Relaxed crystal structures

Hg3SiS2F6 (P-3m1), relaxed in vdW-DF-cx:
{"group": "P-3m1", "cell": {"a": 7.313, "c": 4.638}, "sites": [["Hg", "3e", 0.5, 0, 0], ["Si", "1b", 0, 0, 0.5], ["S", "2d", "1/3", "2/3", 0.2293], ["F", "6i", 0.1111, 0.8889, 0.2892]]}

K2SiF6 (Fm-3m), relaxed in vdW-DF-cx:
{"group": "Fm-3m", "cell": {"a": 8.117}, "sites": [["K", "8c", 0.25, 0.25, 0.25], ["Si", "4a", 0, 0, 0], ["F", "24e", 0.211, 0, 0]]}

SiS2 (Ibam), relaxed in vdW-DF-cx:
{"group": "Ibam", "cell": {"a": 9.491, "b": 5.526, "c": 5.552}, "sites": [["Si", "4a", 0, 0, 0.25], ["S", "8j", 0.1196, 0.2135, 0]]}

SiS2 (I-42d), relaxed in vdW-DF-cx:
{"group": "I-42d", "cell": {"a": 5.431, "c": 8.715}, "sites": [["Si", "4a", 0, 0, 0], ["S", "8d", 0.2317, 0.25, 0.125]]}

ZrSiS4 (C2/m), relaxed in vdW-DF-cx:
{"group": "C2/m", "cell": {"a": 11.341, "b": 7.533, "c": 6.353, "beta": 88.39}, "sites": [["Zr", "4g", 0, 0.2485, 0], ["Si", "4i", 0.2006, 0, 0.1738], ["S", "8j", 0.1302, 0.2326, 0.312], ["S", "4i", 0.1406, 0, 0.8533], ["S", "4i", 0.3921, 0, 0.2107]]}

Ag2SiF6 (Fm-3m), relaxed in vdW-DF-cx:
{"group": "Fm-3m", "cell": {"a": 7.677}, "sites": [["Ag", "8c", 0.25, 0.25, 0.25], ["Si", "4a", 0, 0, 0], ["F", "24e", 0.223, 0, 0]]}

TiSi3S8 (P-4), relaxed in vdW-DF-cx:
{"group": "P-4", "cell": {"a": 5.393, "c": 9.121}, "sites": [["Ti", "1a", 0, 0, 0], ["Si", "1d", 0.5, 0.5, 0.5], ["Si", "2g", 0, 0.5, 0.2593], ["S", "4h", 0.2379, 0.2646, 0.1333], ["S", "4h", 0.7357, 0.7526, 0.6183]]}

TiSi3Se4S4 (P-4), relaxed in vdW-DF-cx:
{"group": "P-4", "cell": {"a": 5.527, "c": 9.366}, "sites": [["Ti", "1a", 0, 0, 0], ["Si", "1d", 0.5, 0.5, 0.5], ["Si", "2g", 0, 0.5, 0.2457], ["S", "4h", 0.2325, 0.2678, 0.1241], ["Se", "4h", 0.7549, 0.7501, 0.6271]]}

ZrSi2S6 (C2/m), relaxed in vdW-DF-cx:
{"group": "C2/m", "cell": {"a": 11.781, "b": 3.44, "c": 10.274, "beta": 113.43}, "sites": [["Zr", "2a", 0, 0, 0], ["Si", "4i", 0.8349, 0, 0.2794], ["S", "4i", -0.0001, 0, 0.2473], ["S", "4i", 0.327, 0, 0.9232], ["S", "4i", 0.3235, 0, 0.4032]]}

Si2SeS3 (P2221), relaxed in vdW-DF-cx:
{"group": "P222_1", "cell": {"a": 5.453, "b": 8.875, "c": 5.527}, "sites": [["Si", "2c", 0, 0.1338, 0.25], ["Si", "2d", 0.5, 0.3793, 0.25], ["Se", "2a", 0.2548, 0, 0], ["S", "2b", 0.2705, 0.5, 0], ["S", "4e", 0.248, 0.2584, 0.4783]]}
